Relaxed structures: I-42d ZnSiAs2(110) on P-4m2 AlGaAs2(100) [zincblende (110)]

1 cell of ZnSiAs2(110) on 2 of AlGaAs2(100), with [1-1-1] along [011]; the film is strained by +4.0% and +1.1% in the plane and −1.4% along its normal. The learned potential PET-MAD placed the film on the substrate, for up to three pairs of terminations. DFT then relaxed up to 6 Å on each side of the interface, with the rest of the substrate held and the rest of the film rigid, and the same atoms of each slab alone.

The strained slab of I-42d ZnSiAs2(110) alone (24 As, 12 Si and 12 Zn atoms), relaxed in r2SCAN+rVV10:
48
Lattice="3.9959 5.6719 0 -3.9959 5.6719 0 0 0 35.84" pbc="T T F"
As 2.06 4.176 6.878
As -2.132 4.159 7.182
Zn 0.054 5.29 7.654
Si -0.155 10.948 7.726
As -0.023 1.504 9.073
Zn 2.027 2.946 9.059
Si 1.981 8.516 9.142
As 0.019 7.144 9.218
Zn 0.005 0.022 11.104
As -1.962 4.277 11.061
As 1.926 4.303 11.136
Si -0.031 5.698 11.114
Zn -2.021 2.869 13.043
Si 1.982 2.864 13.048
As -0.066 7.129 13.003
As 0.027 1.469 13.096
As 2.026 4.305 14.949
Si -0.013 0.027 14.996
As -2.062 4.294 15.041
Zn -0.02 5.704 15.001
As -0.066 1.457 16.902
Si -2.014 2.864 16.947
Zn 1.975 2.869 16.942
As 0.027 7.141 16.995
As -1.969 4.305 18.848
Zn -0.02 0.032 18.9
As 1.934 4.294 18.94
Si -0.013 5.699 18.895
Zn -2.021 2.869 20.841
Si 1.982 2.864 20.846
As -0.066 7.129 20.801
As 0.027 1.469 20.894
As 2.026 4.305 22.746
Si -0.013 0.027 22.794
As -2.062 4.294 22.839
Zn -0.02 5.704 22.799
As -0.061 1.469 24.706
Zn 2 2.866 24.732
Si 1.969 8.531 24.733
As 0.028 7.112 24.777
As -1.989 4.321 26.622
Si -0.006 5.675 26.706
Zn 0.01 0.111 26.778
As 1.978 4.318 26.758
Si -2.139 8.105 28.144
Zn 2.048 8.164 28.2
As -0.126 6.992 28.679
As 0.052 1.348 28.948

The interface (12 Al, 48 As, 12 Ga, 12 Si and 12 Zn atoms), relaxed in r2SCAN+rVV10:
96
Lattice="3.9959 5.6719 0 -3.9959 5.6719 0 0 0 60.48" pbc="T T F"
As -0.009 1.241 7.298
As -0.009 6.913 7.298
Al -2.006 8.099 7.955
Al 1.989 8.099 7.955
Ga 0 0.022 9.445
Ga 0 5.694 9.445
As -1.999 4.26 9.537
As 1.997 4.26 9.537
As -0.003 1.404 11.512
As -0.003 7.076 11.512
Al -2 8.499 11.537
Al 1.996 8.499 11.537
Ga 0 0 13.522
As -1.998 4.251 13.522
As 1.998 4.251 13.522
Ga 0 5.672 13.522
As 0 1.421 15.52
Al -1.998 2.836 15.52
Al 1.998 2.836 15.52
As 0 7.093 15.52
Ga 0 0 17.518
As -1.998 4.251 17.518
As 1.998 4.251 17.518
Ga 0 5.672 17.518
As 0 1.421 19.516
Al -1.998 2.836 19.516
Al 1.998 2.836 19.516
As 0 7.093 19.516
Ga 0 0 21.514
As -1.998 4.251 21.514
As 1.998 4.251 21.514
Ga 0 5.672 21.514
As 0 1.421 23.512
Al -1.998 2.836 23.512
Al 1.998 2.836 23.512
As 0 7.093 23.512
As 1.998 4.247 25.524
As -2.001 4.254 25.496
Ga -0.003 5.671 25.513
Ga 0 11.342 25.501
As -0.019 1.421 27.485
Al -2.001 2.853 27.497
As 0.01 7.087 27.519
Al -2.004 8.489 27.52
As -2.021 4.224 29.493
As 2.012 4.263 29.541
Ga -3.929 5.703 29.496
Ga -0.072 5.655 29.515
As 0.031 1.457 31.462
Si 1.923 2.838 31.464
Zn -1.946 2.87 31.491
As -0.045 7.153 31.507
As 1.953 4.303 33.349
Zn -0.002 0.036 33.424
Si -0.01 5.68 33.405
As -1.968 4.303 33.472
As 0.039 7.138 35.293
As -0.063 1.464 35.41
Si -2.005 2.862 35.359
Zn 1.981 2.867 35.352
Si -0.012 0.028 37.301
As -2.06 4.293 37.256
As 2.029 4.305 37.349
Zn -0.019 5.705 37.296
As 0.033 1.469 39.202
Si 1.99 2.862 39.249
Zn -2.014 2.867 39.254
As -0.059 7.13 39.294
Zn -0.019 0.033 41.195
As -1.967 4.305 41.248
As 1.936 4.293 41.155
Si -0.012 5.7 41.2
Si -2.006 2.862 43.148
As 0.033 7.141 43.101
As -0.059 1.458 43.193
Zn 1.982 2.867 43.153
Si -0.012 0.028 45.099
As -2.06 4.293 45.054
As 2.029 4.305 45.147
Zn -0.019 5.705 45.094
As 0.033 1.469 46.999
Si 1.99 2.862 47.047
Zn -2.014 2.867 47.052
As -0.059 7.13 47.092
Zn 0.007 0.03 48.985
As -1.965 4.276 49.03
As 1.942 4.305 48.96
Si -0.024 5.695 48.986
As 0.014 7.156 50.875
As -0.016 1.482 51.011
Si -2 2.839 50.959
Zn 2.013 2.946 51.031
Si -0.137 10.941 52.397
Zn 0.054 5.328 52.453
As -2.119 4.155 52.932
As 2.054 4.184 53.201
